Relaxed crystal structures

TbSn3Bi5 (P4/mmm), relaxed in r2SCAN+rVV10:
{"group": "P4/mmm", "cell": {"a": 4.299, "c": 15.152}, "sites": [["Tb", "1a", 0, 0, 0], ["Sn", "1d", 0.5, 0.5, 0.5], ["Sn", "2h", 0.5, 0.5, 0.3102], ["Bi", "1b", 0, 0, 0.5], ["Bi", "2g", 0, 0, 0.2664], ["Bi", "2h", 0.5, 0.5, 0.0984]]}

TbSn3Bi5 (P3m1), relaxed in r2SCAN+rVV10:
{"group": "P3m1", "cell": {"a": 4.517, "c": 16.462}, "sites": [["Tb", "1a", 0, 0, 0], ["Bi", "1b", "1/3", "2/3", 0.1093], ["Sn", "1c", "2/3", "1/3", 0.2134], ["Bi", "1a", 0, 0, 0.3379], ["Sn", "1b", "1/3", "2/3", 0.4301], ["Bi", "1c", "2/3", "1/3", 0.5596], ["Bi", "1a", 0, 0, 0.6599], ["Sn", "1b", "1/3", "2/3", 0.7869], ["Bi", "1c", "2/3", "1/3", 0.8871]]}

TbSn3Bi5 (P3m1), relaxed in r2SCAN+rVV10:
{"group": "P3m1", "cell": {"a": 4.565, "c": 34.446}, "sites": [["Bi", "1a", 0, 0, 0], ["Tb", "1b", "1/3", "2/3", 0.0551], ["Bi", "1c", "2/3", "1/3", 0.1041], ["Tb", "1a", 0, 0, 0.1588], ["Bi", "1b", "1/3", "2/3", 0.2048], ["Sn", "1b", "1/3", "2/3", 0.2871], ["Sn", "1c", "2/3", "1/3", 0.3149], ["Sn", "1c", "2/3", "1/3", 0.3969], ["Sn", "1a", 0, 0, 0.4251], ["Sn", "1a", 0, 0, 0.507], ["Bi", "1b", "1/3", "2/3", 0.5456], ["Bi", "1c", "2/3", "1/3", 0.6171], ["Bi", "1a", 0, 0, 0.6632], ["Bi", "1b", "1/3", "2/3", 0.7318], ["Bi", "1c", "2/3", "1/3", 0.778], ["Bi", "1a", 0, 0, 0.8457], ["Bi", "1b", "1/3", "2/3", 0.892], ["Sn", "1c", "2/3", "1/3", 0.9543]]}

TbSn3Bi5 (P4/nmm), relaxed in r2SCAN+rVV10:
{"group": "P4/nmm", "origin": 2, "cell": {"a": 4.459, "c": 28.912}, "sites": [["Tb", "2c", 0.25, 0.25, 0.0561], ["Bi", "2c", 0.25, 0.25, 0.1671], ["Sn", "2c", 0.25, 0.25, 0.2713], ["Bi", "2c", 0.25, 0.25, 0.3913], ["Bi", "2c", 0.25, 0.25, 0.4961], ["Sn", "2c", 0.25, 0.25, 0.6175], ["Bi", "2c", 0.25, 0.25, 0.7209], ["Sn", "2c", 0.25, 0.25, 0.84], ["Bi", "2c", 0.25, 0.25, 0.9462]]}

TbSn3Bi5 (P4/nmm), relaxed in r2SCAN+rVV10:
{"group": "P4/nmm", "origin": 2, "cell": {"a": 4.512, "c": 27.587}, "sites": [["Tb", "2c", 0.25, 0.25, 0.0629], ["Sn", "4f", 0.75, 0.25, 0.1514], ["Bi", "2c", 0.25, 0.25, 0.2624], ["Bi", "2c", 0.25, 0.25, 0.3715], ["Bi", "2c", 0.25, 0.25, 0.507], ["Bi", "2c", 0.25, 0.25, 0.6159], ["Sn", "2c", 0.25, 0.25, 0.7621], ["Bi", "2c", 0.25, 0.25, 0.9473]]}

TbSn3Bi5 (R3m), relaxed in r2SCAN+rVV10:
{"group": "R3m", "cell": {"a": 4.482, "c": 104.419}, "sites": [["Bi", "3a", 0, 0, 0], ["Tb", "3a", 0, 0, 0.6842], ["Bi", "3a", 0, 0, 0.3687], ["Tb", "3a", 0, 0, 0.0519], ["Sn", "3a", 0, 0, 0.7367], ["Sn", "3a", 0, 0, 0.4151], ["Sn", "3a", 0, 0, 0.4424], ["Sn", "3a", 0, 0, 0.1188], ["Sn", "3a", 0, 0, 0.1458], ["Bi", "3a", 0, 0, 0.8256], ["Bi", "3a", 0, 0, 0.5166], ["Bi", "3a", 0, 0, 0.199], ["Bi", "3a", 0, 0, 0.8889], ["Bi", "3a", 0, 0, 0.5715], ["Bi", "3a", 0, 0, 0.2608], ["Bi", "3a", 0, 0, 0.9439], ["Bi", "3a", 0, 0, 0.6319], ["Sn", "3a", 0, 0, 0.3144]]}

TbSn3Bi5 (P3m1), no spin, relaxed in r2SCAN+rVV10:
{"group": "P3m1", "cell": {"a": 4.542, "c": 34.964}, "sites": [["Bi", "1a", 0, 0, 0], ["Tb", "1b", "1/3", "2/3", 0.045], ["Bi", "1c", "2/3", "1/3", 0.0994], ["Tb", "1a", 0, 0, 0.1473], ["Sn", "1b", "1/3", "2/3", 0.2011], ["Sn", "1c", "2/3", "1/3", 0.2349], ["Sn", "1c", "2/3", "1/3", 0.3163], ["Sn", "1a", 0, 0, 0.3442], ["Sn", "1a", 0, 0, 0.4251], ["Bi", "1b", "1/3", "2/3", 0.463], ["Bi", "1c", "2/3", "1/3", 0.5343], ["Bi", "1a", 0, 0, 0.5799], ["Bi", "1b", "1/3", "2/3", 0.6488], ["Bi", "1c", "2/3", "1/3", 0.6946], ["Bi", "1a", 0, 0, 0.7637], ["Bi", "1b", "1/3", "2/3", 0.8096], ["Bi", "1c", "2/3", "1/3", 0.8809], ["Sn", "1a", 0, 0, 0.9193]]}

TbSn3Bi5 (P3m1), relaxed in r2SCAN+rVV10:
{"group": "P3m1", "cell": {"a": 4.547, "c": 137.895}, "sites": [["Bi", "1a", 0, 0, 0], ["Tb", "1b", "1/3", "2/3", 0.0138], ["Bi", "1c", "2/3", "1/3", 0.0262], ["Tb", "1a", 0, 0, 0.0394], ["Bi", "1b", "1/3", "2/3", 0.052], ["Tb", "1c", "2/3", "1/3", 0.065], ["Bi", "1a", 0, 0, 0.0778], ["Tb", "1b", "1/3", "2/3", 0.0907], ["Bi", "1c", "2/3", "1/3", 0.1036], ["Tb", "1a", 0, 0, 0.1165], ["Bi", "1b", "1/3", "2/3", 0.1294], ["Tb", "1c", "2/3", "1/3", 0.1423], ["Bi", "1a", 0, 0, 0.1552], ["Tb", "1b", "1/3", "2/3", 0.1681], ["Bi", "1c", "2/3", "1/3", 0.1811], ["Tb", "1a", 0, 0, 0.1941], ["Bi", "1b", "1/3", "2/3", 0.2064], ["Sn", "1b", "1/3", "2/3", 0.2269], ["Sn", "1c", "2/3", "1/3", 0.234], ["Sn", "1c", "2/3", "1/3", 0.2544], ["Sn", "1a", 0, 0, 0.2616], ["Sn", "1a", 0, 0, 0.2821], ["Sn", "1b", "1/3", "2/3", 0.2892], ["Sn", "1b", "1/3", "2/3", 0.3097], ["Sn", "1c", "2/3", "1/3", 0.3168], ["Sn", "1c", "2/3", "1/3", 0.3373], ["Sn", "1a", 0, 0, 0.3444], ["Sn", "1a", 0, 0, 0.3649], ["Sn", "1b", "1/3", "2/3", 0.372], ["Sn", "1b", "1/3", "2/3", 0.3925], ["Sn", "1c", "2/3", "1/3", 0.3996], ["Sn", "1c", "2/3", "1/3", 0.4201], ["Sn", "1a", 0, 0, 0.4272], ["Sn", "1a", 0, 0, 0.4477], ["Sn", "1b", "1/3", "2/3", 0.4548], ["Sn", "1b", "1/3", "2/3", 0.4753], ["Sn", "1c", "2/3", "1/3", 0.4824], ["Sn", "1c", "2/3", "1/3", 0.5029], ["Sn", "1a", 0, 0, 0.51], ["Sn", "1a", 0, 0, 0.5304], ["Bi", "1b", "1/3", "2/3", 0.5401], ["Bi", "1c", "2/3", "1/3", 0.5582], ["Bi", "1a", 0, 0, 0.5698], ["Bi", "1b", "1/3", "2/3", 0.5872], ["Bi", "1c", "2/3", "1/3", 0.5988], ["Bi", "1a", 0, 0, 0.616], ["Bi", "1b", "1/3", "2/3", 0.6276], ["Bi", "1c", "2/3", "1/3", 0.6449], ["Bi", "1a", 0, 0, 0.6565], ["Bi", "1b", "1/3", "2/3", 0.6737], ["Bi", "1c", "2/3", "1/3", 0.6853], ["Bi", "1a", 0, 0, 0.7025], ["Bi", "1b", "1/3", "2/3", 0.7141], ["Bi", "1c", "2/3", "1/3", 0.7313], ["Bi", "1a", 0, 0, 0.743], ["Bi", "1b", "1/3", "2/3", 0.7602], ["Bi", "1c", "2/3", "1/3", 0.7718], ["Bi", "1a", 0, 0, 0.789], ["Bi", "1b", "1/3", "2/3", 0.8006], ["Bi", "1c", "2/3", "1/3", 0.8178], ["Bi", "1a", 0, 0, 0.8294], ["Bi", "1b", "1/3", "2/3", 0.8466], ["Bi", "1c", "2/3", "1/3", 0.8582], ["Bi", "1a", 0, 0, 0.8754], ["Bi", "1b", "1/3", "2/3", 0.887], ["Bi", "1c", "2/3", "1/3", 0.9041], ["Bi", "1a", 0, 0, 0.9157], ["Bi", "1b", "1/3", "2/3", 0.9328], ["Bi", "1c", "2/3", "1/3", 0.9444], ["Bi", "1a", 0, 0, 0.9614], ["Bi", "1b", "1/3", "2/3", 0.973], ["Sn", "1c", "2/3", "1/3", 0.9886]]}

TbSn3Bi5 (Pm), relaxed in r2SCAN+rVV10:
{"group": "Pm", "cell": {"a": 4.597, "b": 4.55, "c": 28.931, "beta": 82.46}, "sites": [["Tb", "1a", 0, 0, 0], ["Bi", "1b", 0.4918, 0.5, 0.015], ["Bi", "1a", 0.0143, 0, 0.111], ["Tb", "1b", 0.5003, 0.5, 0.1226], ["Sn", "1a", 0.5852, 0, 0.201], ["Sn", "1b", 0.7674, 0.5, 0.2505], ["Sn", "1b", 0.219, 0.5, 0.3096], ["Sn", "1a", 0.1206, 0, 0.3672], ["Sn", "1a", 0.5726, 0, 0.4247], ["Sn", "1b", 0.5688, 0.5, 0.4822], ["Bi", "1b", 0.0056, 0.5, 0.5487], ["Bi", "1a", 0.5937, 0, 0.5938], ["Bi", "1a", 0.848, 0, 0.686], ["Bi", "1b", 0.3048, 0.5, 0.6766], ["Bi", "1b", 0.1749, 0.5, 0.794], ["Bi", "1a", 0.617, 0, 0.8014], ["Bi", "1a", 0.5575, 0, 0.9101], ["Bi", "1b", 0.0236, 0.5, 0.9057]]}

TbSn3Bi5 (Pm), no spin, relaxed in r2SCAN+rVV10:
{"group": "Pm", "cell": {"a": 4.611, "b": 4.536, "c": 29.017, "beta": 85.92}, "sites": [["Tb", "1a", 0, 0, 0], ["Bi", "1b", 0.5029, 0.5, 0.0005], ["Bi", "1a", -0.009, 0, 0.1063], ["Tb", "1b", 0.4889, 0.5, 0.11], ["Sn", "1a", 0.5763, 0, 0.192], ["Sn", "1b", 0.7765, 0.5, 0.2417], ["Sn", "1b", 0.2511, 0.5, 0.3], ["Sn", "1a", 0.1803, 0, 0.3573], ["Sn", "1a", 0.6547, 0, 0.4141], ["Sn", "1b", 0.6643, 0.5, 0.4715], ["Bi", "1b", 0.1274, 0.5, 0.5377], ["Bi", "1a", 0.7074, 0, 0.5785], ["Bi", "1a", -0.0026, 0, 0.6708], ["Bi", "1b", 0.4506, 0.5, 0.6605], ["Bi", "1b", 0.3884, 0.5, 0.7773], ["Bi", "1a", -0.1723, 0, 0.7843], ["Bi", "1a", -0.1709, 0, 0.8928], ["Bi", "1b", 0.2808, 0.5, 0.8868]]}

TbSn3Bi5 (P3m1), relaxed in r2SCAN+rVV10:
{"group": "P3m1", "cell": {"a": 4.498, "c": 35.577}, "sites": [["Bi", "1a", 0, 0, 0], ["Tb", "1b", "1/3", "2/3", 0.0504], ["Bi", "1c", "2/3", "1/3", 0.1024], ["Tb", "1a", 0, 0, 0.1507], ["Bi", "1b", "1/3", "2/3", 0.206], ["Sn", "1c", "2/3", "1/3", 0.252], ["Sn", "1c", "2/3", "1/3", 0.3367], ["Sn", "1a", 0, 0, 0.3659], ["Sn", "1a", 0, 0, 0.4454], ["Sn", "1b", "1/3", "2/3", 0.4737], ["Sn", "1b", "1/3", "2/3", 0.553], ["Bi", "1c", "2/3", "1/3", 0.5916], ["Bi", "1a", 0, 0, 0.6628], ["Bi", "1b", "1/3", "2/3", 0.7087], ["Bi", "1c", "2/3", "1/3", 0.7768], ["Bi", "1a", 0, 0, 0.8237], ["Bi", "1b", "1/3", "2/3", 0.889], ["Bi", "1c", "2/3", "1/3", 0.938]]}

TbSn3Bi5 (P2/m), relaxed in r2SCAN+rVV10:
{"group": "P2/m", "cell": {"a": 4.638, "b": 4.545, "c": 52.72, "beta": 90.5}, "sites": [["Tb", "2m", 0.2282, 0, 0.3829], ["Tb", "2m", 0.2458, 0, 0.47], ["Sn", "2m", 0.26, 0, 0.5722], ["Sn", "2m", 0.2826, 0, 0.6635], ["Sn", "2n", 0.2489, 0.5, 0.3369], ["Sn", "2n", 0.2425, 0.5, 0.4277], ["Sn", "2n", 0.2524, 0.5, 0.5192], ["Sn", "2n", 0.2659, 0.5, 0.6159], ["Bi", "2m", 0.28, 0, 0.7208], ["Bi", "2m", 0.359, 0, 0.8443], ["Bi", "2m", 0.3799, 0, 0.7855], ["Bi", "2m", 0.4456, 0, 0.9677], ["Bi", "2m", 0.4679, 0, 0.909], ["Bi", "2n", 0.0055, 0.5, 0.9705], ["Bi", "2n", 0.0823, 0.5, 0.1531], ["Bi", "2n", 0.0927, 0.5, 0.0938], ["Bi", "2n", 0.164, 0.5, 0.2767], ["Bi", "2n", 0.1801, 0.5, 0.2165]]}

TbSn3Bi5 (P2/m), no spin, relaxed in r2SCAN+rVV10:
{"group": "P2/m", "cell": {"a": 4.668, "b": 4.557, "c": 104.801, "beta": 88.69}, "sites": [["Bi", "2m", 0.4887, 0, 0.0146], ["Bi", "2m", 0.5807, 0, 0.0483], ["Bi", "2m", 0.5577, 0, 0.0775], ["Bi", "2m", 0.6507, 0, 0.1112], ["Bi", "2m", 0.6263, 0, 0.1404], ["Bi", "2m", 0.7208, 0, 0.1739], ["Bi", "2m", 0.6935, 0, 0.2032], ["Bi", "2m", 0.7885, 0, 0.2366], ["Bi", "2m", 0.7569, 0, 0.2659], ["Bi", "2m", 0.8473, 0, 0.2992], ["Bi", "2n", 0.0461, 0.5, 0.0169], ["Bi", "2n", 0.0232, 0.5, 0.046], ["Bi", "2n", 0.1153, 0.5, 0.0798], ["Bi", "2n", 0.0928, 0.5, 0.109], ["Bi", "2n", 0.1845, 0.5, 0.1426], ["Bi", "2n", 0.1623, 0.5, 0.1718], ["Bi", "2n", 0.2527, 0.5, 0.2053], ["Bi", "2n", 0.2299, 0.5, 0.2347], ["Bi", "2n", 0.3162, 0.5, 0.2676], ["Bi", "2n", 0.2917, 0.5, 0.2973], ["Sn", "2m", 0.8308, 0, 0.3279], ["Sn", "2n", 0.3665, 0.5, 0.3282], ["Tb", "2m", 0.322, 0, 0.3513], ["Sn", "2n", 0.8288, 0.5, 0.3505], ["Sn", "2m", 0.8149, 0, 0.3735], ["Sn", "2n", 0.3194, 0.5, 0.3735], ["Tb", "2m", 0.3013, 0, 0.3959], ["Sn", "2n", 0.8016, 0.5, 0.3965], ["Sn", "2m", 0.79, 0, 0.4188], ["Sn", "2n", 0.2921, 0.5, 0.4187], ["Tb", "2m", 0.2777, 0, 0.4415], ["Sn", "2n", 0.778, 0.5, 0.4424], ["Sn", "2m", 0.7673, 0, 0.464], ["Sn", "2n", 0.2683, 0.5, 0.4639], ["Tb", "2m", 0.2573, 0, 0.485], ["Sn", "2n", 0.7547, 0.5, 0.4904]]}
